Relaxed surfaces of CSc2In2 (P-3m1)

Miller indices refer to the conventional cell with roughly a = 3.3 Å, c = 9.9 Å. A slab's termination, or an adsorbate's site, needn't be the most stable one. Unless it was free, the lattice is the bulk crystal's, which may come from another functional.

A (01-12) slab (6 C, 12 In and 12 Sc atoms), relaxed in r2SCAN+rVV10:
30
Lattice="3.3746 0 0 0 11.3903 0 0 0 27.8876" pbc="T T F"
In 1.687 2.779 7.472
Sc 0 8.44 7.507
In 1.687 5.682 7.577
C 1.687 9.853 7.779
Sc 0 0.024 7.938
In 0 4.114 9.889
Sc 1.687 9.833 10.007
In 0 7.117 10.246
C 0 11.37 10.206
Sc 1.687 1.511 10.43
In 1.687 5.655 12.386
Sc 0 11.347 12.5
C 1.687 1.479 12.71
Sc 0 3.019 12.905
In 1.687 8.686 12.917
Sc 1.687 1.48 14.983
In 0 7.203 14.97
C 0 3.02 15.177
Sc 1.687 4.542 15.387
In 0 10.235 15.502
Sc 0 2.988 17.457
In 1.687 8.773 17.641
C 1.687 4.519 17.682
Sc 0 6.056 17.88
In 1.687 0.385 17.998
Sc 1.687 4.475 19.949
C 0 6.036 20.109
In 0 10.207 20.311
In 0 1.721 20.415
Sc 1.687 7.45 20.381

A (01-11) slab (6 C, 12 In and 12 Sc atoms), relaxed in r2SCAN+rVV10:
30
Lattice="3.3746 0 0 -1.6873 10.2037 0 0 0 30.5182" pbc="T T F"
In 1.687 6.136 7.535
Sc 0 8.792 7.766
C 1.687 10.105 8.348
Sc 1.687 1.371 8.872
In 0 4.058 8.941
In 0 6.914 10.237
Sc 1.687 9.574 10.51
C 1.687 0.831 11.06
Sc 0 2.25 11.646
In 1.687 4.897 11.808
In 1.687 7.756 13.045
Sc 1.687 0.241 13.282
C 0 1.669 13.859
Sc 1.687 3.099 14.44
In 0 5.775 14.655
In 0 8.614 15.864
Sc 0 1.086 16.078
C 1.687 2.516 16.659
Sc 0 3.945 17.236
In 1.687 6.633 17.473
In 1.687 9.492 18.71
Sc 1.687 1.935 18.872
C 0 3.355 19.458
Sc 1.687 4.815 20.008
In 0 7.475 20.281
In 1.687 0.127 21.577
Sc 0 2.815 21.646
C 1.687 4.284 22.171
Sc 0 5.597 22.752
In 1.687 8.253 22.984

A (0001) slab (2 C, 4 In and 4 Sc atoms), relaxed in r2SCAN+rVV10 with the first 5 atoms held:
10
Lattice="3.3746 0 0 -1.6873 2.9225 0 0 0 31.9569" pbc="T T F"
In 1.687 0.974 12.341
In 0 1.948 14.731
Sc 1.687 0.974 17.226
C 0 0 18.424
Sc 0 1.948 19.622
Sc 1.687 0.974 7.536
C 0 0 8.598
Sc 0 1.948 9.893
In 1.687 0.974 22.122
In 0 1.948 24.755

A (10-11) slab (6 C, 12 In and 12 Sc atoms), relaxed in r2SCAN+rVV10:
30
Lattice="3.3746 0 0 1.6873 10.2037 0 0 0 31.4531" pbc="T T F"
Sc 3.375 7.384 7.641
In 1.687 1.971 8.704
In 3.375 4.506 8.68
C 1.687 8.194 8.685
Sc 3.375 9.292 9.902
Sc 1.687 6.698 10.333
In 1.687 3.822 11.414
In 3.375 1.262 11.538
C 3.375 7.676 11.528
Sc 1.687 8.559 12.79
Sc 3.375 5.973 13.073
In 3.375 3.02 14.186
C 1.687 6.855 14.331
In 1.687 0.466 14.444
Sc 3.375 7.729 15.596
Sc 1.687 5.145 15.857
In 1.687 2.204 17.009
C 3.375 6.019 17.122
In 1.687 9.854 17.267
Sc 1.687 6.9 18.38
Sc 3.375 4.315 18.663
In 3.375 1.409 19.915
C 1.687 5.198 19.925
In 3.375 9.052 20.039
Sc 3.375 6.176 21.12
Sc 1.687 3.582 21.551
In 1.687 0.699 22.749
C 3.375 4.68 22.768
In 1.687 8.368 22.773
Sc 1.687 5.49 23.812

A (0001) slab (2 C, 4 In and 4 Sc atoms), relaxed in r2SCAN+rVV10:
10
Lattice="3.3746 0 0 -1.6873 2.9225 0 0 0 32.0625" pbc="T T F"
In 0 1.948 7.347
Sc 1.687 0.974 9.892
C 0 0 11.125
Sc 0 1.948 12.3
In 1.687 0.974 14.826
In 0 1.948 17.236
Sc 1.687 0.974 19.762
C 0 0 20.937
Sc 0 1.948 22.17
In 1.687 0.974 24.715

A (01-13) slab (6 C, 12 In and 12 Sc atoms), relaxed in r2SCAN+rVV10:
30
Lattice="3.3746 0 0 -1.6873 13.1318 0 0 0 27.8091" pbc="T T F"
In 0 4.231 7.581
Sc 1.687 1.561 8.462
Sc 0 11.686 8.597
C 1.687 13.124 8.601
In 1.687 9.002 9.204
In 1.687 6.004 9.531
Sc 0 3.502 10.62
C 1.687 1.94 10.704
Sc 0 0.399 10.794
In 0 10.919 11.547
In 0 7.881 11.676
Sc 1.687 5.432 12.727
Sc 1.687 2.354 12.948
C 0 3.887 12.858
In 1.687 9.91 13.894
In 1.687 12.978 13.915
Sc 0 7.402 14.861
C 1.687 5.869 14.951
Sc 0 4.324 15.082
In 1.687 1.875 16.133
In 0 11.969 16.262
Sc 1.687 9.357 17.016
C 0 7.816 17.105
Sc 1.687 6.254 17.189
In 0 3.752 18.278
In 0 0.754 18.605
C 1.687 9.764 19.208
Sc 0 11.202 19.212
Sc 0 8.195 19.347
In 1.687 5.525 20.228

A (01-16) slab (8 C, 16 In and 16 Sc atoms), relaxed in r2SCAN+rVV10:
40
Lattice="3.3746 0 0 0 20.0761 0 0 0 29.4158" pbc="T T F"
In 0 3.893 7.712
In 1.687 6.13 9.005
Sc 1.687 1.552 9.344
C 0 0.114 9.952
In 0 8.499 10.285
Sc 1.687 18.81 10.376
Sc 0 4.03 10.815
C 1.687 2.583 11.361
In 1.687 10.967 11.499
In 0 16.391 11.635
Sc 0 1.152 11.926
Sc 1.687 6.513 12.165
C 0 5.091 12.79
In 0 13.638 12.759
Sc 1.687 3.685 13.384
Sc 0 9.028 13.415
In 1.687 19.003 13.431
C 1.687 7.625 14.115
In 1.687 16.179 14.314
Sc 1.687 11.644 14.642
Sc 0 6.225 14.774
In 0 1.689 15.102
C 0 10.243 15.301
Sc 1.687 8.84 16.001
Sc 0 14.183 16.031
In 0 18.942 15.984
C 1.687 12.777 16.625
In 1.687 4.23 16.657
Sc 0 11.355 17.251
Sc 1.687 16.716 17.489
In 1.687 1.477 17.781
In 0 6.902 17.916
C 0 15.285 18.055
Sc 1.687 13.838 18.601
Sc 0 19.135 19.04
In 1.687 9.369 19.131
C 1.687 17.754 19.464
Sc 0 16.316 20.072
In 0 11.738 20.411
In 1.687 13.975 21.704

A (01-15) slab (7 C, 14 In and 14 Sc atoms), relaxed in r2SCAN+rVV10:
35
Lattice="3.3746 0 0 -1.6873 17.5812 0 0 0 28.6228" pbc="T T F"
In 0 3.985 7.672
Sc 1.687 1.535 9.14
In 1.687 6.128 9.121
C 0 0.056 9.647
Sc 0 16.23 9.978
In 0 8.36 10.577
Sc 0 3.908 10.782
In 1.687 13.721 11.072
C 1.687 2.425 11.224
Sc 0 0.959 11.686
In 1.687 10.896 12.011
Sc 1.687 6.285 12.308
C 0 4.82 12.837
In 0 16.225 13.043
Sc 1.687 3.374 13.324
Sc 0 8.751 13.746
In 0 13.342 13.743
C 1.687 7.287 14.311
In 0 1.232 14.88
Sc 0 5.823 14.876
Sc 1.687 11.2 15.299
In 1.687 15.93 15.58
C 0 9.754 15.786
Sc 1.687 8.289 16.315
In 1.687 3.678 16.612
Sc 0 13.615 16.936
C 1.687 12.149 17.399
In 1.687 0.853 17.551
Sc 0 10.666 17.841
In 0 6.214 18.046
Sc 1.687 15.925 18.645
C 0 14.518 18.976
In 1.687 8.446 19.501
Sc 1.687 13.039 19.483
In 0 10.589 20.951

A (01-14) slab (6 C, 12 In and 12 Sc atoms), relaxed in r2SCAN+rVV10:
30
Lattice="3.3746 0 0 0 15.2391 0 0 0 27.4405" pbc="T T F"
In 0 4.076 7.631
Sc 1.687 1.513 8.86
C 0 15.229 9.226
In 1.687 6.053 9.301
Sc 1.687 13.798 9.423
In 0 11.19 10.291
Sc 0 3.721 10.718
C 1.687 2.205 11.023
In 0 8.272 10.97
Sc 0 0.697 11.342
Sc 1.687 5.994 12.469
In 1.687 13.49 12.475
C 0 4.474 12.833
In 1.687 10.539 12.899
Sc 1.687 2.971 13.188
Sc 0 8.239 14.252
In 0 0.671 14.541
C 1.687 6.736 14.608
Sc 0 5.215 14.971
In 0 12.958 14.966
Sc 1.687 10.512 16.099
C 0 9.004 16.418
In 1.687 2.937 16.47
Sc 1.687 7.488 16.722
In 1.687 0.019 17.149
Sc 0 12.65 18.018
In 0 5.157 18.139
C 1.687 11.22 18.214
Sc 0 9.697 18.581
In 1.687 7.133 19.809

A (01-16) slab (8 C, 16 In and 16 Sc atoms), relaxed in r2SCAN+rVV10:
40
Lattice="3.3746 0 0 0 20.0761 0 0 0 26.0053" pbc="T T F"
In 1.687 3.786 7.164
Sc 0 13.683 7.643
C 1.687 12.35 8.253
In 0 6.183 8.491
In 1.687 1.138 8.591
Sc 0 10.955 8.77
Sc 1.687 16.298 8.926
C 0 14.94 9.468
In 1.687 8.528 9.851
In 0 3.501 10.045
Sc 1.687 13.489 10.203
Sc 0 19.028 10.273
C 1.687 17.552 10.762
In 1.687 5.963 11.407
Sc 0 16.127 11.474
Sc 1.687 1.463 11.724
In 0 11.344 11.764
C 0 0.005 12.264
In 0 8.523 12.714
Sc 1.687 18.666 12.841
Sc 0 3.963 13.164
In 1.687 14.106 13.291
C 1.687 2.548 13.741
In 1.687 11.284 14.242
Sc 0 1.089 14.281
Sc 1.687 6.502 14.531
In 0 16.666 14.599
C 0 5.077 15.243
Sc 1.687 3.601 15.733
Sc 0 9.14 15.803
In 1.687 19.128 15.96
In 0 14.1 16.154
C 1.687 7.689 16.537
Sc 0 6.331 17.079
Sc 1.687 11.674 17.236
In 0 1.414 17.414
In 1.687 16.446 17.514
C 0 10.279 17.753
Sc 1.687 8.946 18.363
In 0 18.842 18.842

A (01-13) slab (12 C, 24 In and 24 Sc atoms), relaxed in r2SCAN+rVV10:
60
Lattice="3.3746 0 0 0 26.2635 0 0 0 28.103" pbc="T T F"
Sc 1.687 1.462 7.569
C 0 26.245 7.642
Sc 1.687 24.763 7.68
In 1.687 8.987 8.175
In 0 22.089 8.228
In 1.687 6.043 8.718
In 0 19.203 8.662
C 1.687 1.954 9.711
Sc 0 3.516 9.691
Sc 1.687 16.579 9.67
C 0 15.023 9.847
Sc 0 0.381 9.873
Sc 1.687 13.571 9.858
In 0 10.891 10.202
In 1.687 24.026 10.594
In 0 7.914 10.812
In 1.687 21.007 10.776
Sc 1.687 5.449 11.827
Sc 0 18.552 11.806
C 0 3.885 11.924
C 1.687 17.007 11.894
Sc 1.687 2.362 12.016
Sc 0 15.464 12.026
In 1.687 9.901 12.899
In 1.687 12.894 12.873
In 0 26.098 12.909
In 0 23.022 12.967
Sc 1.687 20.519 13.945
Sc 0 7.402 13.956
C 0 18.975 14.034
C 1.687 5.864 14.069
Sc 1.687 17.437 14.147
Sc 0 4.32 14.158
In 1.687 1.817 15.136
In 0 11.945 15.23
In 0 14.938 15.204
In 1.687 25.005 15.194
Sc 1.687 9.375 16.077
Sc 0 22.477 16.087
C 0 7.832 16.209
C 1.687 20.954 16.179
Sc 1.687 6.287 16.297
Sc 0 19.39 16.276
In 0 3.832 17.327
In 1.687 16.925 17.291
In 0 0.813 17.509
In 1.687 13.948 17.901
Sc 0 11.268 18.245
Sc 1.687 24.458 18.23
C 1.687 9.816 18.256
Sc 0 8.26 18.433
Sc 1.687 21.323 18.412
C 0 22.885 18.392
In 1.687 5.637 19.441
In 0 18.796 19.385
In 1.687 2.75 19.875
In 0 15.852 19.928
Sc 0 0.076 20.423
Sc 0 23.377 20.534
C 1.687 24.858 20.461

A (01-15) slab (7 C, 14 In and 14 Sc atoms), relaxed in r2SCAN+rVV10:
35
Lattice="3.3746 0 0 -1.6873 17.5812 0 0 0 25.5579" pbc="T T F"
Sc 1.687 1.358 7.704
In 1.687 6.026 7.661
In 0 11.154 7.844
C 1.687 17.546 8.157
Sc 0 16.097 8.551
In 0 8.358 8.977
Sc 0 3.875 9.231
In 1.687 13.526 9.245
C 1.687 2.372 9.648
Sc 0 0.91 10.223
In 1.687 10.874 10.643
Sc 1.687 6.288 10.765
C 0 4.811 11.274
In 0 16.199 11.553
Sc 1.687 3.369 11.782
In 0 13.313 12.123
Sc 0 8.745 12.233
C 1.687 7.287 12.779
Sc 0 5.829 13.325
In 0 1.261 13.435
Sc 1.687 11.205 13.776
In 1.687 15.956 14.005
C 0 9.763 14.283
Sc 1.687 8.286 14.793
In 1.687 3.7 14.915
Sc 0 13.664 15.335
C 1.687 12.202 15.91
In 1.687 1.048 16.313
Sc 0 10.699 16.327
In 0 6.216 16.581
Sc 1.687 16.058 17.007
C 0 14.609 17.401
In 0 3.42 17.714
In 1.687 8.548 17.897
Sc 1.687 13.216 17.854

A (02-21) slab (8 C, 16 In and 16 Sc atoms), relaxed in r2SCAN+rVV10 with the first 15 atoms held:
40
Lattice="3.3746 0 0 -1.6873 19.7696 0 0 0 27.1837" pbc="T T F"
In 1.687 4.373 11.657
C 0 10.533 11.721
In 1.687 16.693 11.786
Sc 0 19.305 12.38
Sc 1.687 11.861 12.508
In 0 14.473 13.102
C 0 0.864 13.167
In 1.687 7.024 13.231
Sc 0 9.636 13.825
Sc 1.687 2.193 13.953
In 0 4.805 14.548
C 1.687 10.965 14.612
In 0 17.125 14.676
Sc 1.687 19.737 15.271
Sc 0 12.293 15.398
In 1.687 6.207 7.667
Sc 0 8.787 8.162
In 0 3.856 8.721
C 1.687 10.029 8.918
In 0 16.266 8.982
Sc 0 11.395 9.627
Sc 1.687 18.866 9.556
In 1.687 14.042 10.124
C 1.687 0.293 10.323
In 0 6.602 10.401
Sc 0 1.723 10.966
Sc 1.687 9.179 10.973
In 1.687 14.927 16.005
C 1.687 1.279 16.066
In 0 7.448 16.199
Sc 1.687 10.093 16.718
Sc 0 2.663 16.768
In 1.687 5.301 17.418
C 0 11.464 17.451
In 1.687 17.558 17.701
Sc 1.687 0.435 18.119
Sc 1.687 12.704 18.192
In 0 15.299 18.798
C 0 1.873 18.883
Sc 1.687 3.055 19.515

A (20-23) slab (8 C, 16 In and 16 Sc atoms), relaxed in r2SCAN+rVV10:
40
Lattice="3.3746 0 0 1.6873 21.4282 0 0 0 26.9912" pbc="T T F"
Sc 3.375 6.576 7.659
In 3.375 3.603 8.543
C 1.687 7.302 8.768
Sc 1.687 16.808 8.891
In 3.375 11.306 9.317
In 1.687 13.816 9.593
C 3.375 17.5 10.016
Sc 3.375 8.272 10.083
Sc 1.687 5.636 10.255
In 3.375 0.065 10.651
In 1.687 2.606 11.04
Sc 1.687 18.447 11.356
C 3.375 6.495 11.543
Sc 3.375 15.805 11.481
In 1.687 10.255 12.007
In 3.375 12.809 12.231
C 1.687 16.635 12.761
Sc 3.375 4.6 12.868
Sc 1.687 7.226 12.879
In 3.375 20.424 13.308
In 3.375 1.554 13.683
Sc 1.687 14.753 14.112
Sc 3.375 17.378 14.123
C 1.687 5.343 14.23
In 3.375 9.17 14.76
In 1.687 11.724 14.984
C 3.375 15.483 15.449
Sc 3.375 6.173 15.51
Sc 1.687 3.532 15.635
In 1.687 19.373 15.951
In 1.687 0.485 16.34
Sc 1.687 16.342 16.736
Sc 3.375 13.706 16.908
C 3.375 4.479 16.976
In 1.687 8.162 17.398
In 3.375 10.672 17.674
Sc 1.687 5.17 18.1
C 1.687 14.676 18.223
In 3.375 18.375 18.448
Sc 3.375 15.402 19.332

A (10-15) slab (7 C, 14 In and 14 Sc atoms), relaxed in r2SCAN+rVV10:
35
Lattice="3.3746 0 0 1.6873 17.5812 0 0 0 29.7061" pbc="T T F"
In 1.687 1.813 7.835
Sc 1.687 4.933 8.428
In 1.687 17.316 9.309
C 3.375 5.054 9.738
Sc 3.375 2.893 10.227
In 3.375 15.135 10.737
Sc 1.687 5.252 11.394
Sc 1.687 0.711 11.835
C 1.687 2.989 11.751
In 1.687 12.881 12.167
In 1.687 8.223 12.368
Sc 3.375 2.894 13.3
Sc 1.687 15.917 13.336
C 3.375 0.61 13.364
In 3.375 10.449 13.705
In 3.375 5.906 14.077
Sc 3.375 13.439 14.808
Sc 1.687 0.441 14.898
C 3.375 15.73 14.853
In 1.687 7.973 15.629
In 1.687 3.431 16.002
C 1.687 13.27 16.342
Sc 1.687 10.985 16.407
Sc 1.687 15.544 16.37
In 3.375 5.657 17.338
In 3.375 0.998 17.539
Sc 3.375 13.168 17.871
C 3.375 10.891 17.955
Sc 3.375 8.627 18.312
In 3.375 16.325 18.969
Sc 1.687 10.986 19.48
C 1.687 8.825 19.968
In 1.687 14.145 20.397
Sc 3.375 8.947 21.279
In 3.375 12.066 21.871

A (11-23) slab (7 C, 14 In and 14 Sc atoms), relaxed in r2SCAN+rVV10:
35
Lattice="5.845 0 0 2.9225 11.009 0 0 0 24.9915" pbc="T T F"
Sc 7.073 6.609 7.582
In 2.107 3.572 8.017
In 1.084 0.852 8.103
C 2.944 7.635 8.172
Sc 4.669 8.864 8.532
Sc 3.926 5.921 9.013
In 4.949 2.972 9.22
C 5.87 7.097 9.344
In 3.962 0.143 9.416
Sc 7.78 8.187 10.019
Sc 6.835 5.251 10.478
In 2.01 2.257 10.865
C 2.933 6.332 11.025
In 3.915 10.449 11.11
Sc 4.869 7.409 11.53
Sc 3.886 4.487 11.953
In 4.834 1.508 12.312
C 5.845 5.578 12.496
In 6.856 9.648 12.679
Sc 1.959 6.669 13.039
Sc 6.821 3.748 13.461
In 1.93 0.708 13.882
C 2.912 4.824 13.966
In 3.834 8.899 14.127
Sc 4.855 5.905 14.513
Sc 3.91 2.969 14.973
In 4.805 0.005 15.576
C 5.82 4.059 15.647
In 6.741 8.185 15.771
Sc 1.919 5.236 15.979
Sc 1.176 2.293 16.459
C 2.901 3.521 16.819
In 4.761 10.305 16.889
In 3.738 7.584 16.974
Sc 4.617 4.547 17.41

A (20-21) slab (8 C, 16 In and 16 Sc atoms), relaxed in r2SCAN+rVV10 with the first 16 atoms held:
40
Lattice="3.3746 0 0 1.6873 19.7696 0 0 0 27.2974" pbc="T T F"
C 3.375 8.805 11.481
Sc 1.687 17.433 11.786
In 1.687 5.008 11.898
In 3.375 2.5 12.509
Sc 1.687 9.845 12.621
C 3.375 18.474 12.926
Sc 3.375 7.332 13.231
In 1.687 14.677 13.344
In 3.375 12.169 13.954
Sc 1.687 19.514 14.067
C 1.687 8.373 14.371
Sc 3.375 17.001 14.676
In 3.375 4.576 14.789
In 1.687 2.068 15.399
Sc 3.375 9.413 15.512
C 1.687 18.042 15.816
Sc 3.375 7.991 7.673
In 1.687 15.453 7.753
In 3.375 12.897 8.072
C 1.687 8.94 8.592
Sc 3.375 17.803 8.96
In 3.375 5.297 9.108
In 1.687 2.815 9.529
Sc 3.375 10.194 9.645
C 1.687 18.745 10.04
Sc 1.687 7.68 10.432
In 3.375 15.073 10.502
In 1.687 12.558 10.937
Sc 1.687 0.156 11.064
Sc 1.687 6.9 16.189
In 3.375 14.223 16.354
In 1.687 11.806 16.864
Sc 3.375 19.165 16.887
C 3.375 8.122 17.295
Sc 1.687 16.642 17.542
In 1.687 4.247 17.779
In 3.375 1.747 18.199
Sc 1.687 9.037 18.251
C 3.375 17.801 18.683
Sc 1.687 18.766 19.615

A (10-10) slab (5 C, 10 In and 10 Sc atoms), relaxed in r2SCAN+rVV10 with the first 10 atoms held:
25
Lattice="3.3746 0 0 0 9.7762 0 0 0 29.5125" pbc="T T F"
C 0 0 12.321
Sc 1.687 1.198 13.295
In 1.687 6.083 13.295
In 0 3.693 14.269
Sc 0 8.579 14.269
C 1.687 0 15.243
Sc 0 1.198 16.217
In 0 6.083 16.217
In 1.687 3.693 17.192
Sc 1.687 8.579 17.192
In 1.687 6.021 7.676
In 0 3.555 8.365
Sc 0 8.499 8.509
C 1.687 9.574 9.456
Sc 0 1.116 10.273
In 0 6.048 10.446
In 1.687 3.636 11.25
Sc 1.687 8.541 11.392
C 0 9.76 18.171
Sc 1.687 1.246 19.073
In 1.687 6.073 19.216
In 0 3.761 20.112
Sc 0 8.619 20.074
C 1.687 0.153 21.045
Sc 0 1.231 21.843

A (30-32) slab (11 C, 22 In and 22 Sc atoms), relaxed in r2SCAN+rVV10 with the first 25 atoms held:
55
Lattice="3.3746 0 0 0 29.9054 0 0 0 26.8327" pbc="T T F"
In 1.687 12.258 11.272
Sc 0 27.208 11.272
C 0 8.445 11.506
In 1.687 4.633 11.739
Sc 0 19.588 11.74
In 0 2.099 12.227
Sc 1.687 17.049 12.227
C 1.687 28.192 12.461
Sc 1.687 9.429 12.695
In 0 24.379 12.695
Sc 0 6.89 13.182
In 1.687 21.845 13.183
C 0 18.033 13.416
In 1.687 14.221 13.65
Sc 0 29.176 13.65
In 0 11.686 14.138
Sc 1.687 26.636 14.138
C 1.687 7.874 14.372
In 0 4.062 14.605
Sc 1.687 19.017 14.606
In 1.687 1.528 15.094
Sc 0 16.478 15.093
C 0 27.621 15.327
Sc 0 8.858 15.561
In 1.687 23.808 15.561
Sc 0 7.852 7.669
In 1.687 15.316 8.176
In 0 12.73 8.381
C 1.687 8.75 8.637
Sc 1.687 27.666 8.586
In 0 5.068 8.957
In 1.687 2.561 9.259
Sc 0 17.638 9.463
C 0 28.58 9.552
Sc 0 9.951 9.758
In 1.687 24.86 9.872
In 0 22.319 10.183
Sc 1.687 7.384 10.403
C 1.687 18.484 10.599
Sc 1.687 29.751 10.7
In 0 14.783 10.859
Sc 1.687 6.314 16.127
In 0 21.355 16.104
C 1.687 17.633 16.3
Sc 1.687 28.682 16.444
In 0 13.75 16.63
In 1.687 11.213 16.941
Sc 0 26.12 16.97
C 0 7.487 17.282
Sc 0 18.495 17.298
In 1.687 3.581 17.585
In 0 1.06 17.88
Sc 1.687 8.391 18.248
C 1.687 27.22 18.169
Sc 0 28.135 19.146

A (10-14) slab (6 C, 12 In and 12 Sc atoms), relaxed in r2SCAN+rVV10:
30
Lattice="3.3746 0 0 0 15.2391 0 0 0 28.6904" pbc="T T F"
In 1.687 2.512 7.831
Sc 1.687 5.656 8.145
C 0 5.904 9.439
In 0 0.568 9.497
Sc 0 3.797 10.129
Sc 1.687 6.262 11.066
In 1.687 13.839 11.154
C 1.687 4.042 11.636
In 1.687 9.318 11.74
Sc 1.687 1.777 11.946
In 0 11.641 12.901
Sc 0 4.096 13.184
C 0 1.824 13.475
In 0 7.183 13.671
Sc 0 14.766 13.684
Sc 1.687 1.807 15.006
In 1.687 9.39 15.02
C 1.687 14.75 15.215
Sc 1.687 12.477 15.507
In 1.687 4.932 15.789
Sc 0 14.796 16.744
In 0 7.255 16.95
C 0 12.531 17.054
In 0 2.735 17.536
Sc 0 10.311 17.625
Sc 1.687 12.776 18.561
In 1.687 0.766 19.193
C 1.687 10.669 19.252
Sc 0 10.917 20.545
In 0 14.061 20.86
